Relaxed point defects in LiZn6Al17Te32 (P2)

Each is one defect in a periodic cell, named by the atoms that it adds and removes. Nearby atoms may have rearranged, and its site needn't be the most stable one. Unless it was free, the lattice is the bulk crystal's, which may come from another functional.

Zn in place of one Te atom (Al17LiTe31Zn7, charge +1, atomic moments summing to 0.4 μB), relaxed in r2SCAN:
56
Lattice="0 11.9116 0 0.0002 0 12.1069 12.1139 0 0.0002" pbc="T T T"
Al 3.066 3.023 0.022
Te 1.586 7.482 1.407
Te 7.452 1.614 1.548
Te 7.707 7.631 1.545
Te 4.47 10.366 1.483
Te 1.507 1.659 1.614
Te 4.715 4.44 1.563
Te 10.682 4.38 1.574
Zn 9.87 9.71 1.762
Al 11.993 8.78 2.899
Al 8.901 11.828 2.916
Al 3.03 0.077 2.985
Zn 3.05 5.93 3.01
Zn 9.125 5.928 3.078
Al 6.021 8.983 3.099
Te 10.578 1.493 4.385
Te 1.472 10.328 4.446
Te 4.595 1.571 4.479
Te 1.43 4.386 4.468
Te 7.492 4.384 4.487
Te 4.469 7.509 4.619
Te 10.557 7.483 4.679
Te 7.622 10.339 4.681
Al 3.033 3.011 6.022
Al 12.072 11.881 5.981
Zn 6.036 0.051 6.091
Al 9.088 3.008 6.061
Al 0.037 5.922 6.081
Al 6.045 5.948 6.063
Te 1.581 7.525 7.478
Te 7.615 7.525 7.497
Te 4.487 10.353 7.505
Te 10.538 10.368 7.535
Te 1.44 1.511 7.57
Te 7.518 1.612 7.634
Te 4.621 4.371 7.642
Te 10.715 4.36 7.648
Al 9.068 0.083 9.102
Zn 3.044 5.982 9.088
Zn 9.107 5.983 9.076
Al 0.076 8.938 9.096
Al 6.08 8.966 9.084
Al 3.011 11.842 9.097
Te 4.547 1.587 10.47
Te 10.604 1.579 10.545
Te 1.47 4.389 10.525
Te 7.511 4.45 10.541
Te 4.528 7.564 10.673
Te 10.572 7.575 10.693
Te 1.649 10.276 10.658
Te 7.682 10.369 10.667
Zn 6.007 0.03 12.054
Li 0.097 0.057 12.06
Al 9.078 3.002 12.084
Al 0.01 5.925 12.085
Al 6.12 6.035 12.08

Zn in place of one Te atom (Al17LiTe31Zn7, charge -1, atomic moments summing to 0.5 μB), loosely relaxed in r2SCAN:
56
Lattice="0 11.9116 0 0.0002 0 12.1069 12.1139 0 0.0002" pbc="T T T"
Al 3.04 2.96 0.03
Al 12.101 5.899 0.027
Al 6.055 5.973 0.007
Te 7.617 7.559 1.435
Te 1.518 7.527 1.461
Te 10.478 10.328 1.483
Te 4.471 10.351 1.497
Te 7.49 1.55 1.556
Te 1.482 1.583 1.575
Te 10.653 4.348 1.6
Te 4.645 4.395 1.578
Al 3.008 0.057 3.001
Zn 3.026 5.97 3.005
Zn 9.103 6.011 3.025
Al 12.053 8.967 3.029
Al 9.046 11.873 2.983
Al 6.083 8.967 3.054
Te 10.591 1.672 4.351
Te 4.597 1.577 4.453
Te 1.445 4.386 4.465
Te 7.489 4.452 4.475
Te 4.498 7.537 4.607
Te 1.539 10.404 4.604
Te 10.572 7.545 4.683
Te 7.676 10.354 4.656
Zn 6.041 0.024 6.042
Al 11.864 0.006 6.031
Al 3.041 2.997 6.025
Al 9.061 3.043 6.043
Al 0.025 5.925 6.068
Al 6.057 5.984 6.074
Te 1.584 7.444 7.499
Te 7.636 7.538 7.534
Te 4.486 10.347 7.489
Te 1.451 1.536 7.565
Te 7.468 1.634 7.582
Te 4.647 4.361 7.627
Te 10.696 4.358 7.634
Zn 10.78 10.501 7.762
Al 9.049 0.046 8.966
Al 12.052 8.875 9.023
Zn 3.028 5.922 9.084
Zn 9.099 5.932 9.12
Al 6.044 8.957 9.098
Al 2.962 11.808 9.076
Te 4.528 1.534 10.476
Te 10.577 1.57 10.457
Te 1.459 4.363 10.568
Te 7.472 4.394 10.564
Te 1.623 10.222 10.589
Te 7.664 10.355 10.617
Te 10.574 7.446 10.703
Te 4.488 7.515 10.665
Li 0.016 11.865 12.033
Al 9.077 2.948 12.07
Zn 6.025 11.901 12.054

Zn in place of one Te atom (Al17LiTe31Zn7, charge -3, atomic moments summing to 0.3 μB), relaxed in r2SCAN:
56
Lattice="0 11.9116 0 0.0002 0 12.1069 12.1139 0 0.0002" pbc="T T T"
Al 3.059 2.972 0.028
Al 6.061 5.988 0.026
Zn 6.09 0.03 0.054
Al 9.086 2.92 0.06
Te 1.579 7.465 1.434
Te 10.536 10.275 1.381
Te 7.605 7.58 1.459
Te 4.462 10.375 1.495
Te 1.487 1.601 1.562
Te 4.673 4.379 1.591
Te 10.675 4.417 1.586
Te 7.622 1.456 1.704
Al 3.001 0.067 3.004
Zn 3.04 5.925 3.042
Zn 9.112 6.026 3.031
Al 0.009 8.956 2.951
Al 6.049 8.993 3.067
Al 9.328 11.759 3.146
Te 10.678 1.83 4.378
Te 4.586 1.585 4.472
Te 1.487 4.357 4.519
Te 7.512 4.485 4.514
Te 1.537 10.402 4.536
Te 4.493 7.533 4.618
Te 10.625 7.535 4.635
Te 7.65 10.323 4.668
Al 11.125 11.246 5.379
Zn 6.074 0.052 6.053
Al 3.013 2.913 6.14
Al 9.074 3.025 6.073
Al 0.044 5.924 6.075
Al 6.067 6.004 6.104
Te 1.631 7.448 7.474
Te 4.513 10.385 7.517
Te 1.456 1.454 7.595
Te 7.443 1.681 7.614
Te 4.667 4.368 7.644
Te 7.645 7.557 7.579
Te 10.698 4.383 7.654
Zn 10.668 10.58 7.68
Al 12.111 9.046 8.87
Al 9.089 11.903 8.942
Zn 3.036 5.917 9.072
Al 6.059 9.005 9.136
Al 2.999 11.905 9.092
Zn 9.141 5.962 9.16
Te 4.606 1.559 10.549
Te 10.53 1.617 10.497
Te 1.471 4.354 10.554
Te 7.525 4.422 10.634
Te 10.658 7.539 10.622
Te 1.681 10.245 10.569
Te 4.499 7.51 10.663
Te 7.631 10.395 10.676
Li 0.037 11.89 11.973
Al 12.111 5.936 12.074

Al in place of one Te atom (Al18LiTe31Zn6, charge +1), relaxed in r2SCAN:
56
Lattice="0 11.9116 0 0.0002 0 12.1069 12.1139 0 0.0002" pbc="T T T"
Al 3.097 3.038 0.016
Te 1.633 7.448 1.4
Al 9.753 9.614 1.526
Te 4.482 10.373 1.485
Te 1.549 1.698 1.632
Te 7.379 1.714 1.567
Te 10.697 4.373 1.575
Te 4.745 4.471 1.556
Te 7.721 7.616 1.619
Al 8.839 11.785 2.727
Al 11.906 8.719 2.751
Al 3.026 0.068 2.999
Zn 3.072 5.933 3.028
Zn 9.18 5.89 3.144
Al 6.013 9.027 3.144
Te 10.539 1.457 4.331
Te 1.406 10.305 4.35
Te 4.6 1.56 4.495
Te 1.447 4.386 4.477
Te 7.498 4.38 4.516
Te 4.48 7.515 4.64
Te 10.592 7.478 4.687
Te 7.644 10.384 4.656
Al 12.062 11.869 5.913
Al 3.041 3.006 6.029
Zn 6.064 0.057 6.106
Al 9.118 2.98 6.051
Al 0.058 5.923 6.091
Al 6.066 5.964 6.085
Te 1.43 1.488 7.538
Te 1.592 7.534 7.495
Te 7.649 7.559 7.494
Te 4.521 10.361 7.526
Te 10.552 10.373 7.536
Te 4.635 4.373 7.646
Te 7.548 1.613 7.656
Te 10.741 4.349 7.65
Al 9.111 0.089 9.116
Zn 3.064 5.989 9.089
Zn 9.135 5.999 9.052
Al 0.1 8.97 9.102
Al 6.113 8.975 9.102
Al 3.012 11.851 9.087
Te 4.557 1.593 10.455
Te 1.49 4.384 10.511
Te 7.548 4.473 10.529
Te 10.622 1.564 10.6
Te 4.546 7.585 10.68
Te 10.607 7.589 10.714
Te 1.679 10.286 10.674
Te 7.709 10.394 10.707
Al 6.137 6.042 12.047
Li 0.168 0.083 12.09
Zn 6.013 0.075 12.082
Al 9.069 3.004 12.101
Al 0.047 5.91 12.096

Al in place of one Te atom (Al18LiTe31Zn6, charge +3), relaxed in r2SCAN:
56
Lattice="0 11.9116 0 0.0002 0 12.1069 12.1139 0 0.0002" pbc="T T T"
Li 0.09 11.904 0.004
Al 3.013 3.124 0.089
Te 7.566 7.649 1.395
Te 1.496 7.599 1.48
Te 10.569 10.338 1.473
Te 4.38 10.465 1.504
Te 7.531 1.587 1.591
Te 4.766 4.399 1.58
Te 10.585 4.556 1.565
Te 1.439 1.863 1.87
Zn 3.419 6.326 2.625
Al 9.048 11.816 2.905
Al 6.022 9.039 3.023
Al 3.028 0.116 3.142
Zn 8.934 6.154 3.071
Al 12.021 8.964 3.103
Al 0.108 3.702 3.611
Te 4.746 1.602 4.47
Te 10.59 1.592 4.545
Te 7.491 4.41 4.475
Te 4.487 7.575 4.633
Te 7.708 10.322 4.609
Te 10.521 7.505 4.68
Te 1.624 10.357 4.682
Al 12.027 5.619 5.721
Al 6.089 5.979 6.043
Al 0.056 0.014 6.099
Zn 6.164 11.854 6.093
Al 8.986 3.071 6.181
Al 3.55 2.567 6.484
Te 1.521 7.253 7.225
Te 7.628 7.547 7.491
Te 4.5 10.356 7.499
Te 10.542 10.395 7.478
Te 10.73 4.324 7.628
Te 1.487 1.598 7.705
Te 7.492 1.559 7.688
Te 4.724 4.442 7.74
Al 0.102 8.804 8.89
Zn 9.131 5.967 9.032
Al 9.094 0.053 9.146
Zn 2.972 6.011 9.06
Al 6.065 8.948 9.096
Al 3.051 11.781 9.162
Te 10.688 1.581 10.508
Te 1.613 10.169 10.531
Te 4.463 1.573 10.616
Te 1.431 4.435 10.578
Te 7.587 4.418 10.556
Te 10.569 7.588 10.567
Te 4.476 7.535 10.656
Te 7.664 10.345 10.671
Al 6.109 6.002 12.035
Al 0.016 6.067 12.045
Zn 6.055 0.016 12.094
Al 9.106 2.896 12.056

Al in place of one Te atom (Al18LiTe31Zn6, charge -1), relaxed in r2SCAN:
56
Lattice="0 11.9116 0 0.0002 0 12.1069 12.1139 0 0.0002" pbc="T T T"
Al 3.029 2.962 0.03
Al 12.093 5.912 0.008
Al 6.043 5.99 0.019
Te 1.52 7.523 1.442
Te 7.621 7.56 1.45
Te 4.481 10.349 1.505
Te 10.48 10.329 1.484
Te 1.476 1.579 1.574
Te 7.487 1.57 1.593
Te 4.64 4.393 1.576
Te 10.657 4.37 1.594
Al 3.039 0.073 2.976
Zn 3.028 5.973 3.001
Zn 9.106 6.014 3.034
Al 12.066 8.962 3.01
Al 9.059 11.882 2.99
Al 6.096 8.976 3.069
Te 4.609 1.589 4.446
Te 10.614 1.63 4.394
Te 1.447 4.381 4.45
Te 7.522 4.447 4.502
Te 1.631 10.36 4.543
Te 4.519 7.526 4.609
Te 10.592 7.555 4.686
Te 7.687 10.374 4.67
Al 3.049 3.006 6.014
Al 12.007 11.827 5.964
Zn 6.051 0.051 6.056
Al 9.069 3 6.082
Al 0.024 5.907 6.059
Al 6.075 5.981 6.086
Te 1.458 1.529 7.538
Te 1.626 7.419 7.456
Te 4.492 10.353 7.489
Te 7.427 1.661 7.62
Te 4.644 4.365 7.631
Te 10.702 4.354 7.646
Te 7.63 7.551 7.561
Al 10.693 10.535 7.716
Al 12.085 8.828 8.944
Al 8.972 11.901 8.997
Zn 3.027 5.909 9.093
Zn 9.094 5.927 9.125
Al 6.024 8.965 9.127
Al 2.968 11.823 9.061
Te 4.523 1.539 10.485
Te 10.515 1.573 10.46
Te 1.553 10.253 10.527
Te 1.446 4.354 10.566
Te 7.463 4.413 10.584
Te 4.458 7.517 10.675
Te 10.58 7.476 10.669
Te 7.599 10.354 10.684
Li 12.095 11.893 12.024
Zn 6.008 0.009 12.093
Al 9.067 2.958 12.087

Al in place of one Te atom (Al18LiTe31Zn6, charge -3), loosely relaxed in r2SCAN:
56
Lattice="0 11.9116 0 0.0002 0 12.1069 12.1139 0 0.0002" pbc="T T T"
Al 3.035 2.996 0.039
Te 7.612 7.558 1.431
Te 4.428 10.376 1.436
Te 1.508 7.538 1.471
Te 10.507 10.341 1.535
Te 7.539 1.534 1.616
Te 1.508 1.619 1.618
Te 10.683 4.343 1.56
Te 4.648 4.423 1.584
Al 3.003 0.036 3.036
Zn 9.088 5.943 2.969
Zn 3.004 5.979 3.024
Al 6.035 8.99 3.005
Al 12.097 8.993 3.083
Al 9.122 11.886 3.088
Te 4.624 1.551 4.478
Te 10.663 1.563 4.543
Te 1.462 4.378 4.502
Te 7.509 4.422 4.504
Te 10.578 7.446 4.595
Te 4.494 7.542 4.607
Te 7.65 10.309 4.649
Te 1.571 10.414 4.641
Zn 6.12 0.055 6.117
Al 3.053 2.961 6.053
Al 9.07 2.983 6.089
Al 0.041 5.946 6.097
Al 6.036 5.958 6.059
Al 11.739 11.602 6.507
Al 9.992 9.906 7.046
Te 1.52 7.549 7.487
Te 7.577 7.503 7.544
Te 4.508 10.393 7.534
Te 1.491 1.558 7.626
Te 4.636 4.37 7.641
Te 10.694 4.38 7.646
Te 7.561 1.588 7.685
Al 11.86 9.394 8.698
Al 9.432 11.727 8.767
Zn 2.974 5.999 9.022
Zn 9.152 5.997 9.147
Al 6.08 9.012 9.143
Al 3.006 11.895 9.126
Te 10.607 1.542 10.487
Te 4.584 1.593 10.532
Te 1.576 10.283 10.517
Te 1.466 4.426 10.585
Te 7.521 4.414 10.579
Te 4.494 7.525 10.649
Te 10.625 7.6 10.597
Te 7.707 10.403 10.612
Al 9.11 2.899 12.067
Al 6.063 5.985 12.096
Al 12.043 5.997 12.076
Li 0.051 11.897 12.078
Zn 6.096 11.898 12.064

Al in place of one Te atom (Al18LiTe31Zn6, charge +2, atomic moments summing to 0.4 μB), relaxed in r2SCAN:
56
Lattice="0 11.9116 0 0.0002 0 12.1069 12.1139 0 0.0002" pbc="T T T"
Zn 5.999 0.086 0.029
Al 3.084 3.04 0.032
Al 0.059 5.907 0.036
Al 9.605 9.439 1.011
Te 1.601 7.502 1.415
Te 4.469 10.369 1.485
Te 7.494 1.627 1.592
Te 1.53 1.714 1.648
Te 4.726 4.447 1.586
Te 10.705 4.364 1.6
Te 7.655 7.543 1.607
Al 11.86 8.791 2.748
Al 8.937 11.717 2.796
Al 3.015 0.076 2.989
Zn 3.058 5.949 3.04
Zn 9.163 5.865 3.139
Al 5.993 9.014 3.136
Te 1.372 10.313 4.332
Te 10.565 1.442 4.352
Te 4.594 1.542 4.497
Te 1.433 4.406 4.482
Te 7.484 4.37 4.522
Te 10.535 7.528 4.638
Te 7.685 10.316 4.642
Te 4.47 7.529 4.657
Al 3.045 3.02 6.027
Al 12.077 11.871 5.953
Zn 6.099 0.043 6.068
Al 9.11 2.989 6.066
Al 0.045 5.984 6.056
Al 6.055 5.961 6.093
Te 7.661 7.548 7.51
Te 1.561 7.57 7.513
Te 1.464 1.483 7.551
Te 10.746 4.401 7.629
Te 4.605 10.363 7.577
Te 10.545 10.37 7.552
Te 7.54 1.6 7.654
Te 4.626 4.381 7.664
Al 9.138 0.115 9.117
Zn 3.046 6.004 9.081
Zn 9.089 5.97 9.076
Al 0.093 9.008 9.134
Al 3.052 11.851 9.1
Al 6.149 8.929 9.155
Te 4.581 1.602 10.485
Te 10.646 1.641 10.531
Te 1.482 4.405 10.525
Te 7.531 4.433 10.543
Te 4.531 7.575 10.698
Te 1.705 10.287 10.687
Te 10.586 7.622 10.794
Te 7.761 10.412 10.782
Li 0.245 0.199 11.972
Al 6.092 5.993 12.049
Al 9.1 3.005 12.101

Al in place of one Te atom (Al18LiTe31Zn6, charge -2, atomic moments summing to 0.3 μB), relaxed in r2SCAN:
56
Lattice="0 11.9116 0 0.0002 0 12.1069 12.1139 0 0.0002" pbc="T T T"
Al 3.029 2.978 0.033
Al 6.056 5.99 0.018
Te 1.522 7.524 1.454
Te 7.626 7.559 1.45
Te 10.491 10.339 1.508
Te 4.465 10.353 1.492
Te 1.487 1.589 1.583
Te 7.504 1.551 1.61
Te 4.64 4.405 1.583
Te 10.666 4.363 1.576
Al 3.029 0.063 2.994
Zn 3.029 5.983 3.021
Zn 9.109 5.988 3.017
Al 12.074 8.964 3.034
Al 9.086 11.884 3.043
Al 6.094 8.991 3.062
Te 10.639 1.645 4.418
Te 4.625 1.566 4.458
Te 1.466 4.381 4.475
Te 7.517 4.44 4.506
Te 4.518 7.538 4.615
Te 1.612 10.379 4.569
Te 10.584 7.508 4.652
Te 7.709 10.334 4.695
Al 3.06 2.977 6.032
Zn 6.099 0.046 6.078
Al 9.07 2.997 6.085
Al 0.034 5.92 6.071
Al 6.063 5.974 6.084
Al 11.924 11.768 6.081
Al 10.385 10.313 7.418
Te 1.592 7.459 7.474
Te 4.502 10.367 7.503
Te 1.467 1.531 7.555
Te 7.443 1.673 7.644
Te 4.64 4.369 7.636
Te 10.702 4.363 7.646
Te 7.611 7.532 7.554
Al 12.003 9.014 8.858
Al 9.069 11.852 8.924
Zn 3.017 5.942 9.074
Zn 9.117 5.954 9.13
Al 6.044 8.978 9.132
Al 2.971 11.84 9.082
Te 4.537 1.553 10.506
Te 10.531 1.553 10.463
Te 1.578 10.245 10.533
Te 1.452 4.383 10.57
Te 7.488 4.417 10.592
Te 10.594 7.522 10.643
Te 4.478 7.517 10.672
Te 7.619 10.374 10.674
Li 0.004 11.887 12.022
Zn 6.025 0.002 12.097
Al 9.084 2.926 12.083
Al 12.074 5.946 12.098

Zn in place of one Li atom (Al34LiTe64Zn13, charge +1), relaxed in r2SCAN:
112
Lattice="-0.0002 11.9116 -12.1069 0.0002 11.9116 12.1069 12.1139 11.9116 0.0002" pbc="T T T"
Te 7.615 19.445 -10.669
Te 10.525 22.245 -10.652
Te 1.462 13.49 -10.52
Te 4.617 16.308 -10.543
Te 4.602 13.491 -7.643
Te 1.426 16.301 -7.635
Te 7.498 16.292 -7.623
Te 10.649 25.387 -7.627
Te 1.575 10.356 -7.518
Te 4.496 19.433 -7.491
Te 10.536 19.42 -7.482
Te 7.649 22.247 -7.51
Zn 6.056 11.912 -6.054
Al 3.035 14.92 -6.088
Al 6.057 17.863 -6.054
Al 9.078 14.921 -6.022
Al 12.112 23.829 -6.041
Al 12.109 29.765 -6.046
Te 1.584 7.506 -4.659
Te 4.488 10.331 -4.616
Te 1.581 19.419 -4.62
Te 7.623 19.432 -4.617
Te 4.465 22.244 -4.598
Te 10.537 22.271 -4.589
Te 1.485 13.459 -4.471
Te 7.516 13.49 -4.462
Te 4.615 16.291 -4.488
Te 10.684 16.303 -4.477
Te 7.498 25.401 -4.48
Te 10.703 28.202 -4.458
Zn 3.035 5.979 -3.024
Al 0.082 8.919 -3.031
Al 3.056 11.831 -2.996
Al 9.063 11.946 -3.007
Zn 3.037 17.867 -3.005
Zn 9.089 17.88 -3.015
Al 0.037 20.812 -3.021
Al 6.064 20.847 -3.025
Al 3.048 23.788 -3.01
Al 9.076 23.906 -3.002
Zn 9.08 29.761 -3.011
Te 1.444 4.402 -1.56
Te 4.588 13.476 -1.601
Te 10.656 13.492 -1.589
Te 1.457 16.29 -1.551
Te 7.495 16.304 -1.566
Te 4.587 25.388 -1.594
Te 10.63 25.433 -1.618
Te 7.466 28.211 -1.564
Te 1.628 10.303 -1.49
Te 7.654 10.339 -1.473
Te 10.566 19.461 -1.461
Te 1.591 22.246 -1.454
Te 7.659 22.267 -1.483
Te 4.485 7.537 -1.421
Te 4.501 19.447 -1.435
Te 10.562 31.346 -1.446
Zn 0.001 0.01 -0.003
Al 3.033 2.992 -0.002
Al 0.001 5.984 -0.003
Al 6.055 5.965 -0.007
Li 0.002 11.904 0.002
Zn 6.046 11.913 -0.003
Al 3.039 14.873 0.037
Al 9.081 14.902 0.001
Al 0.001 17.848 0.001
Al 6.062 17.877 0.006
Zn 6.07 23.824 0.005
Al 9.077 26.783 -0.038
Te 1.56 19.435 1.445
Te 7.631 19.447 1.424
Te 1.548 7.549 1.462
Te 4.451 10.352 1.478
Te 4.457 22.247 1.469
Te 10.484 22.215 1.488
Te 10.655 28.202 1.549
Te 1.49 13.52 1.619
Te 7.531 13.478 1.597
Te 4.647 16.303 1.561
Te 10.671 16.316 1.553
Te 7.529 25.389 1.603
Zn 3.025 5.97 3.013
Al 6.05 8.938 3.023
Al 9.069 11.877 3.01
Al 3.042 11.993 3.004
Zn 3.035 17.85 3.009
Zn 9.086 17.89 3.021
Al 6.061 20.832 3.027
Al 12.031 20.833 3.029
Al 9.059 23.744 2.998
Al 3.054 23.858 3.006
Zn 9.082 29.779 3.002
Al 12.078 32.719 3.02
Te 4.62 13.488 4.483
Te 1.41 16.286 4.456
Te 7.507 16.296 4.486
Te 10.632 25.368 4.477
Te 1.575 10.361 4.587
Te 4.492 19.419 4.606
Te 7.625 22.244 4.614
Te 10.535 19.419 4.66
Al 0.006 11.917 6.046
Al 3.041 14.931 6.007
Al 0.009 17.852 6.045
Zn 6.059 11.914 6.054
Al 9.076 14.93 6.1
Al 6.059 17.862 6.053
Te 7.627 19.42 7.502
Te 10.534 22.264 7.512
Te 1.47 13.481 7.63
Te 4.609 16.297 7.62
Al 6.053 20.831 9.08

Al in place of one Zn atom (Al35Li2Te64Zn11, charge +1), relaxed in r2SCAN:
112
Lattice="-0.0002 11.9116 -12.1069 0.0002 11.9116 12.1069 12.1139 11.9116 0.0002" pbc="T T T"
Al 3.041 14.875 -12.078
Te 7.623 19.457 -10.68
Te 10.489 22.215 -10.617
Te 1.504 13.522 -10.47
Te 4.63 16.316 -10.549
Al 3.019 11.94 -9.118
Al 12.023 20.811 -9.082
Al 9.063 23.742 -9.1
Te 4.614 13.481 -7.618
Te 1.424 16.285 -7.647
Te 7.494 16.306 -7.629
Te 10.633 25.378 -7.632
Te 1.567 10.346 -7.514
Te 4.488 19.429 -7.498
Te 7.627 22.243 -7.491
Te 10.525 19.407 -7.448
Al 6.06 11.916 -6.052
Al 3.023 14.956 -6.056
Al 9.09 14.955 -6.051
Al 6.057 17.88 -6.053
Al 12.104 23.832 -6.059
Al 0 17.842 -6.048
Al 9.075 26.83 -6.011
Te 1.591 19.405 -4.657
Te 1.582 7.491 -4.643
Te 4.501 10.34 -4.611
Te 7.629 19.427 -4.607
Te 4.486 22.239 -4.62
Te 10.537 22.279 -4.589
Te 1.47 13.476 -4.473
Te 7.504 13.481 -4.482
Te 4.617 16.306 -4.477
Te 10.687 16.291 -4.466
Te 7.496 25.404 -4.477
Te 10.702 28.193 -4.466
Zn 3.032 5.957 -3.011
Al 0.076 8.92 -3.036
Al 3.035 11.884 -2.984
Al 9.099 11.94 -2.984
Zn 3.025 17.889 -2.996
Zn 9.088 17.872 -3.005
Al 0.09 20.812 -3.027
Al 6.058 20.846 -3.026
Al 3.053 23.74 -3.007
Al 9.069 23.909 -3
Zn 9.105 29.761 -3.002
Te 4.595 13.484 -1.594
Te 10.619 13.522 -1.636
Te 7.48 16.311 -1.561
Te 4.584 25.379 -1.6
Te 10.629 25.43 -1.611
Te 7.467 28.222 -1.573
Te 1.453 4.384 -1.546
Te 1.65 10.298 -1.506
Te 7.656 10.344 -1.469
Te 1.457 16.298 -1.545
Te 10.575 19.457 -1.458
Te 1.624 22.217 -1.492
Te 7.661 22.26 -1.484
Te 10.573 31.361 -1.459
Te 4.495 7.539 -1.434
Te 4.494 19.458 -1.422
Al 0 5.961 -0.001
Al 6.067 5.97 0.003
Li 0.004 11.892 0.001
Zn 6.05 11.913 0.017
Al 3.037 14.889 0.045
Al 9.074 14.871 -0.033
Al 0 17.87 0
Al 6.05 17.881 -0.002
Li 0.004 23.82 0.003
Zn 6.062 23.821 -0.014
Al 9.077 26.798 -0.046
Te 7.621 19.451 1.44
Te 1.541 7.544 1.458
Te 4.449 10.345 1.48
Te 10.657 16.296 1.54
Te 1.544 19.447 1.462
Te 10.465 22.211 1.503
Te 4.45 22.251 1.466
Te 10.653 28.211 1.543
Te 1.491 13.516 1.612
Te 7.533 13.469 1.603
Te 4.646 16.314 1.573
Te 7.521 25.397 1.596
Zn 3.027 5.963 3.004
Al 6.055 8.935 3.026
Al 3.049 11.995 3.001
Zn 3.011 17.85 3.005
Zn 9.085 17.868 3.008
Al 6.011 20.806 3.01
Al 12.038 20.831 3.033
Al 9.08 23.796 2.984
Zn 9.09 29.8 2.996
Te 4.622 13.489 4.481
Te 1.409 16.276 4.461
Te 7.504 16.287 4.481
Te 10.646 25.385 4.477
Te 1.575 10.368 4.586
Te 4.484 19.407 4.619
Te 10.536 19.404 4.644
Te 7.614 22.251 4.608
Al 3.038 14.916 6.01
Al 0.004 17.843 6.044
Al 0.014 11.92 6.061
Zn 6.059 11.914 6.055
Al 6.059 17.839 6.054
Te 7.636 19.406 7.491
Te 10.544 22.26 7.512
Te 1.483 13.467 7.638
Te 4.608 16.287 7.623
Al 6.102 20.803 9.097

Zn in place of one Al atom (Al33Li2Te64Zn13, charge -1), relaxed in r2SCAN:
112
Lattice="-0.0002 11.9116 -12.1069 0.0002 11.9116 12.1069 12.1139 11.9116 0.0002" pbc="T T T"
Al 3.038 14.866 -12.063
Li 12.109 23.814 -12.094
Te 7.622 19.452 -10.676
Te 10.479 22.215 -10.605
Te 1.501 13.507 -10.487
Te 4.638 16.314 -10.545
Al 3.023 11.948 -9.079
Zn 9.099 17.893 -9.095
Al 12.078 20.873 -9.067
Al 9.091 23.786 -9.083
Te 4.609 13.485 -7.629
Te 1.427 16.27 -7.633
Te 7.511 16.304 -7.622
Te 10.635 25.383 -7.644
Te 1.595 10.353 -7.516
Te 4.501 19.421 -7.507
Te 10.55 19.425 -7.47
Te 7.631 22.253 -7.501
Zn 0.001 11.919 -6.051
Zn 6.042 11.912 -6.06
Al 3.026 14.88 -6.055
Al 0.002 17.819 -6.054
Al 9.087 26.79 -6.051
Al 9.075 14.924 -6.012
Al 6.057 17.862 -6.048
Zn 6.073 23.823 -6.044
Te 1.569 7.512 -4.637
Te 4.481 10.34 -4.61
Te 1.579 19.397 -4.65
Te 7.628 19.423 -4.612
Te 4.485 22.235 -4.618
Te 10.516 22.264 -4.587
Te 1.482 13.473 -4.457
Te 7.498 13.486 -4.483
Te 4.616 16.298 -4.493
Te 10.694 16.299 -4.474
Te 7.506 25.398 -4.471
Te 10.683 28.186 -4.479
Zn 3.018 5.983 -3.009
Al 6.051 8.944 -3.026
Al 0.037 8.959 -3.042
Al 3.025 11.873 -3.021
Al 9.07 11.993 -2.999
Zn 3.036 17.867 -3.011
Zn 9.091 17.871 -3.003
Al 0.081 20.821 -3.031
Al 6.066 20.842 -3.024
Al 3.058 23.743 -3.004
Al 9.092 23.862 -3.024
Zn 9.095 29.761 -3.02
Te 4.591 13.467 -1.59
Te 10.629 13.522 -1.618
Te 7.478 16.31 -1.561
Te 4.587 25.385 -1.602
Te 10.62 25.419 -1.618
Te 7.471 28.222 -1.563
Te 1.465 4.388 -1.537
Te 1.633 10.302 -1.504
Te 7.661 10.35 -1.481
Te 1.452 16.295 -1.547
Te 10.573 19.449 -1.451
Te 1.623 22.22 -1.494
Te 7.647 22.265 -1.477
Te 10.574 31.355 -1.465
Te 4.494 7.543 -1.425
Te 4.496 19.446 -1.433
Al 6.058 5.973 0.001
Li 0.011 11.901 -0.008
Zn 6.058 11.918 0.002
Al 3.04 14.873 0.029
Al 9.075 14.872 -0.03
Al 0.007 17.87 0.001
Al 6.058 17.881 0
Al 12.106 17.871 -0.003
Zn 6.055 23.818 0
Al 9.074 26.774 -0.046
Te 7.62 19.444 1.438
Te 1.542 7.53 1.468
Te 4.448 10.346 1.478
Te 10.66 16.296 1.545
Te 1.542 19.445 1.453
Te 10.489 22.218 1.492
Te 4.46 22.261 1.472
Te 10.644 28.212 1.532
Te 1.49 13.521 1.62
Te 7.527 13.469 1.593
Te 4.632 16.315 1.56
Te 7.528 25.385 1.604
Zn 3.017 5.938 3.021
Al 6.06 8.944 3.026
Al 3.046 11.992 3
Zn 3.024 17.872 3.004
Zn 9.08 17.865 3.01
Al 6.046 20.844 3.024
Al 12.032 20.822 3.03
Al 9.056 23.744 3.004
Te 4.619 13.484 4.488
Te 1.416 16.295 4.468
Te 7.496 16.295 4.491
Te 10.632 25.373 4.478
Te 1.573 10.363 4.585
Te 4.491 19.425 4.614
Te 7.626 22.239 4.615
Te 10.54 19.396 4.651
Al 3.037 14.924 6.011
Al 6.058 17.862 6.047
Al 0.002 11.919 6.054
Al 0.002 17.867 6.052
Te 7.615 19.42 7.51
Te 10.54 22.275 7.52
Te 1.484 13.464 7.634
Te 4.598 16.306 7.619
